Relaxed structures: Im-3m Mo(110) on I-42d CuGaSe2(101)

10 cells of Mo(110) on 2 of CuGaSe2(101), with [3-31] along [11-1]; the film is strained by −0.2% and −1.1% in the plane and +0.5% along its normal. The learned potential PET-MAD placed the film on the substrate, for up to three pairs of terminations. DFT then relaxed up to 6 Å on each side of the interface, with the rest of the substrate held and the rest of the film rigid, and the same atoms of each slab alone.

The interface (Cu20Ga20Mo60Se40), relaxed in r2SCAN+rVV10:
140
Lattice="-2.7971 6.1885 0 -8.3915 -6.1885 0 0 0 50.4" pbc="T T F"
Se -7.374 1.667 6.923
Se -1.78 1.667 6.923
Cu -8.472 -5.806 7.613
Cu -5.675 0.382 7.613
Cu -8.714 -3.24 8.208
Cu -5.917 2.949 8.208
Se -9.686 -0.962 8.506
Se -4.092 -0.962 8.506
Ga -8.307 1.01 9.014
Ga -2.712 1.01 9.014
Se -6.971 -3.348 9.759
Se -4.174 2.841 9.759
Ga -5.59 -1.436 10.356
Ga -2.793 4.752 10.356
Se -6.996 0.419 10.994
Se -1.402 0.419 10.994
Cu -8.397 -3.923 11.598
Cu -5.6 2.265 11.598
Se -9.768 -2.063 12.221
Se -4.174 -2.063 12.221
Cu -8.392 -0.199 12.845
Cu -2.797 -0.199 12.845
Se -6.993 -4.535 13.45
Se -4.196 1.654 13.45
Ga -5.594 -2.662 14.093
Ga -2.797 3.527 14.093
Se -7.014 -0.798 14.716
Se -1.42 -0.798 14.716
Ga -8.392 -5.124 15.34
Ga -5.594 1.065 15.34
Se -6.993 2.938 15.983
Se -1.399 2.938 15.983
Cu -8.392 -1.397 16.588
Cu -2.797 -1.397 16.588
Se -9.768 0.466 17.212
Se -4.174 0.466 17.212
Cu -5.594 -3.859 17.835
Cu -2.797 2.329 17.835
Se -6.993 -2.006 18.44
Se -4.196 4.183 18.44
Ga -5.594 -0.133 19.083
Ga -2.797 6.055 19.083
Se -7.014 1.73 19.707
Se -1.42 1.73 19.707
Ga -8.392 -2.595 20.33
Ga -5.594 3.593 20.33
Se -9.79 -0.722 20.973
Se -4.196 -0.722 20.973
Cu -8.392 1.131 21.578
Cu -2.797 1.131 21.578
Se -6.971 -3.194 22.202
Se -4.174 2.994 22.202
Cu -5.594 -1.331 22.826
Cu -2.797 4.858 22.826
Se -6.993 0.523 23.43
Se -1.399 0.523 23.43
Ga -8.392 -3.793 24.073
Ga -5.594 2.396 24.073
Se -9.812 -1.93 24.697
Se -4.217 -1.93 24.697
Ga -8.392 -0.066 25.321
Ga -2.797 -0.066 25.321
Se -7.038 -4.405 25.976
Se -4.205 1.778 25.981
Cu -5.841 -2.36 26.422
Cu -2.849 3.656 26.507
Se -1.316 -0.624 27.179
Se -7.266 -0.712 27.293
Cu -5.703 1.008 27.69
Cu -8.364 -4.916 27.928
Se -7.131 2.906 28.139
Se -1.464 3.082 28.372
Ga -3.008 -1.381 28.694
Se -4.263 0.436 29.622
Ga -2.293 1.673 30.25
Se -7.585 -5.147 30.372
Ga -9.576 -1.952 30.434
Ga -7.333 2.271 30.429
Se -6.727 -1.468 30.536
Se -4.541 3.717 30.54
Mo -6.233 -4.108 32.38
Mo -7.025 0.32 32.442
Mo -3.958 0.796 32.434
Mo -0.832 1.522 32.374
Mo -5.069 -1.601 32.48
Mo -2 -0.881 32.524
Mo -10.095 -0.383 32.506
Mo -5.879 2.757 32.497
Mo -2.84 3.373 32.46
Mo -8.122 -2.15 32.554
Mo -7.719 -4.35 34.663
Mo -9.682 -2.521 34.716
Mo -6.569 -1.882 34.681
Mo -3.488 -1.266 34.694
Mo -8.54 -0.012 34.673
Mo -5.47 0.585 34.651
Mo -2.416 1.23 34.681
Mo -7.447 2.456 34.69
Mo -4.354 3.059 34.67
Mo -3.242 5.564 34.666
Mo -6.174 -4.046 36.907
Mo -8.138 -2.189 36.912
Mo -5.061 -1.563 36.904
Mo -1.982 -0.955 36.899
Mo -10.088 -0.324 36.908
Mo -7.01 0.282 36.907
Mo -3.931 0.909 36.909
Mo -0.851 1.517 36.913
Mo -5.892 2.749 36.906
Mo -2.821 3.39 36.907
Mo -7.709 -4.356 39.145
Mo -9.667 -2.499 39.145
Mo -6.59 -1.88 39.145
Mo -3.513 -1.261 39.145
Mo -8.548 -0.024 39.145
Mo -5.471 0.595 39.145
Mo -2.394 1.214 39.145
Mo -7.429 2.452 39.145
Mo -4.352 3.07 39.145
Mo -3.233 5.546 39.145
Mo -6.168 -4.046 41.379
Mo -8.126 -2.19 41.379
Mo -5.049 -1.571 41.379
Mo -1.972 -0.952 41.379
Mo -10.084 -0.333 41.379
Mo -7.007 0.286 41.379
Mo -3.93 0.905 41.379
Mo -0.853 1.523 41.379
Mo -5.888 2.761 41.379
Mo -2.811 3.38 41.379
Mo -7.704 -4.358 43.522
Mo -9.662 -2.501 43.522
Mo -6.585 -1.883 43.522
Mo -3.509 -1.264 43.522
Mo -8.543 -0.026 43.522
Mo -5.467 0.593 43.522
Mo -2.39 1.211 43.522
Mo -7.425 2.449 43.522
Mo -4.348 3.068 43.522
Mo -3.229 5.543 43.522

The strained slab of Im-3m Mo(110) alone (Mo60), relaxed in r2SCAN+rVV10:
60
Lattice="-2.7971 6.1885 0 -8.3915 -6.1885 0 0 0 24" pbc="T T F"
Mo -6.155 -4.056 6.5
Mo -8.119 -2.198 6.5
Mo -5.036 -1.582 6.5
Mo -1.959 -0.963 6.5
Mo -10.072 -0.344 6.498
Mo -6.999 0.279 6.5
Mo -3.921 0.898 6.5
Mo -0.843 1.516 6.501
Mo -5.878 2.754 6.497
Mo -2.803 3.372 6.498
Mo -7.701 -4.367 8.627
Mo -9.659 -2.509 8.63
Mo -6.583 -1.89 8.627
Mo -3.505 -1.271 8.628
Mo -8.54 -0.033 8.629
Mo -5.464 0.586 8.627
Mo -2.387 1.204 8.627
Mo -7.422 2.441 8.63
Mo -4.345 3.06 8.63
Mo -3.226 5.535 8.628
Mo -6.161 -4.056 10.869
Mo -8.119 -2.199 10.868
Mo -5.042 -1.58 10.869
Mo -1.965 -0.961 10.868
Mo -10.077 -0.342 10.87
Mo -7 0.276 10.868
Mo -3.923 0.895 10.869
Mo -0.846 1.513 10.869
Mo -5.881 2.751 10.869
Mo -2.805 3.371 10.869
Mo -7.7 -4.365 13.113
Mo -9.658 -2.509 13.113
Mo -6.582 -1.89 13.113
Mo -3.505 -1.271 13.113
Mo -8.54 -0.033 13.113
Mo -5.463 0.586 13.113
Mo -2.386 1.204 13.113
Mo -7.421 2.442 13.113
Mo -4.344 3.061 13.113
Mo -3.225 5.536 13.113
Mo -6.159 -4.056 15.346
Mo -8.117 -2.199 15.346
Mo -5.041 -1.58 15.346
Mo -1.964 -0.962 15.346
Mo -10.075 -0.343 15.346
Mo -6.999 0.276 15.346
Mo -3.922 0.895 15.346
Mo -0.845 1.514 15.346
Mo -5.88 2.752 15.346
Mo -2.803 3.37 15.346
Mo -7.696 -4.368 17.49
Mo -9.654 -2.511 17.49
Mo -6.577 -1.892 17.49
Mo -3.5 -1.273 17.49
Mo -8.535 -0.036 17.49
Mo -5.458 0.583 17.49
Mo -2.381 1.202 17.49
Mo -7.416 2.44 17.49
Mo -4.339 3.058 17.49
Mo -3.22 5.534 17.49

The interface (Cu20Ga20Mo60Se40), relaxed in r2SCAN+rVV10:
140
Lattice="-2.7971 6.1885 0 -8.3915 -6.1885 0 0 0 50.4" pbc="T T F"
Se -9.774 -0.883 6.856
Se -4.179 -0.883 6.856
Se -7.077 -3.274 7.867
Se -4.28 2.914 7.867
Ga -8.784 0.838 8.044
Ga -3.19 0.838 8.044
Ga -5.606 -1.532 8.64
Ga -2.809 4.657 8.64
Se -6.907 0.423 9.419
Se -1.313 0.423 9.419
Cu -8.279 -3.852 9.86
Cu -5.482 2.336 9.86
Se -9.787 -2.083 10.557
Se -4.193 -2.083 10.557
Cu -8.424 -0.21 11.173
Cu -2.83 -0.21 11.173
Se -6.998 -4.522 11.791
Se -4.201 1.666 11.791
Ga -5.594 -2.662 12.432
Ga -2.797 3.527 12.432
Se -7.014 -0.798 13.056
Se -1.42 -0.798 13.056
Ga -8.392 -5.124 13.68
Ga -5.594 1.065 13.68
Se -6.993 2.938 14.323
Se -1.399 2.938 14.323
Cu -8.392 -1.397 14.927
Cu -2.797 -1.397 14.927
Se -9.768 0.466 15.551
Se -4.174 0.466 15.551
Cu -5.594 -3.859 16.175
Cu -2.797 2.329 16.175
Se -6.993 -2.006 16.779
Se -4.196 4.183 16.779
Ga -5.594 -0.133 17.422
Ga -2.797 6.055 17.422
Se -7.014 1.73 18.046
Se -1.42 1.73 18.046
Ga -8.392 -2.595 18.67
Ga -5.594 3.593 18.67
Se -9.79 -0.722 19.313
Se -4.196 -0.722 19.313
Cu -8.392 1.131 19.917
Cu -2.797 1.131 19.917
Se -6.971 -3.194 20.541
Se -4.174 2.994 20.541
Cu -5.594 -1.331 21.165
Cu -2.797 4.858 21.165
Se -6.993 0.523 21.77
Se -1.399 0.523 21.77
Ga -8.392 -3.793 22.413
Ga -5.594 2.396 22.413
Se -9.812 -1.93 23.036
Se -4.217 -1.93 23.036
Ga -8.392 -0.066 23.66
Ga -2.797 -0.066 23.66
Se -6.993 -4.382 24.303
Se -4.196 1.806 24.303
Cu -5.594 -2.529 24.908
Cu -2.797 3.66 24.908
Se -6.971 -0.665 25.532
Se -1.377 -0.665 25.532
Cu -5.609 1.196 26.146
Cu -8.283 -5.068 26.248
Se -9.711 -3.171 26.674
Se -7.015 3.033 26.737
Ga -2.872 -1.238 27.324
Ga -8.375 -1.268 27.437
Se -4.31 0.561 28.064
Se -9.819 0.53 28.223
Ga -2.807 2.424 28.466
Ga -5.604 -3.741 28.659
Se -4.009 4.446 29.01
Se -6.941 -1.816 29.332
Cu -4.784 -0.122 30.408
Cu -10.747 -0.602 30.458
Se -1.699 1.568 30.487
Se -6.789 2.02 30.528
Cu -8.88 -2.36 30.61
Cu -2.865 -1.771 30.639
Mo -3.191 0.698 32.467
Mo -2.11 3.237 32.512
Mo -8.489 -4.87 32.559
Mo -4.398 -1.738 32.565
Mo -9.34 -0.499 32.595
Mo -6.305 0.096 32.575
Mo -8.265 1.953 32.633
Mo -5.131 2.57 32.622
Mo -4.019 5.023 32.595
Mo -7.356 -2.352 32.666
Mo -8.955 -2.687 34.741
Mo -2.807 -1.444 34.74
Mo -1.677 1.037 34.732
Mo -3.619 2.861 34.748
Mo -2.505 5.362 34.741
Mo -7.006 -4.547 34.818
Mo -5.873 -2.066 34.791
Mo -7.829 -0.182 34.801
Mo -4.761 0.39 34.753
Mo -6.714 2.273 34.771
Mo -8.536 -4.848 36.987
Mo -7.412 -2.368 37.009
Mo -4.332 -1.756 37.001
Mo -9.374 -0.525 37.01
Mo -6.29 0.108 36.996
Mo -3.214 0.716 36.994
Mo -8.253 1.958 37.013
Mo -5.166 2.581 36.992
Mo -2.1 3.196 36.987
Mo -4.059 5.053 36.992
Mo -6.992 -4.538 39.235
Mo -8.95 -2.681 39.235
Mo -5.873 -2.062 39.235
Mo -2.796 -1.444 39.235
Mo -7.831 -0.206 39.235
Mo -4.754 0.413 39.235
Mo -1.677 1.032 39.235
Mo -6.712 2.27 39.235
Mo -3.635 2.888 39.235
Mo -2.516 5.364 39.235
Mo -8.528 -4.847 41.469
Mo -7.409 -2.372 41.469
Mo -4.332 -1.753 41.469
Mo -9.367 -0.515 41.469
Mo -6.29 0.104 41.469
Mo -3.213 0.722 41.469
Mo -8.248 1.96 41.469
Mo -5.171 2.579 41.469
Mo -2.094 3.198 41.469
Mo -4.052 5.054 41.469
Mo -6.987 -4.54 43.612
Mo -8.945 -2.684 43.612
Mo -5.868 -2.065 43.612
Mo -2.791 -1.446 43.612
Mo -7.826 -0.208 43.612
Mo -4.749 0.41 43.612
Mo -1.673 1.029 43.612
Mo -6.707 2.267 43.612
Mo -3.63 2.886 43.612
Mo -2.512 5.361 43.612
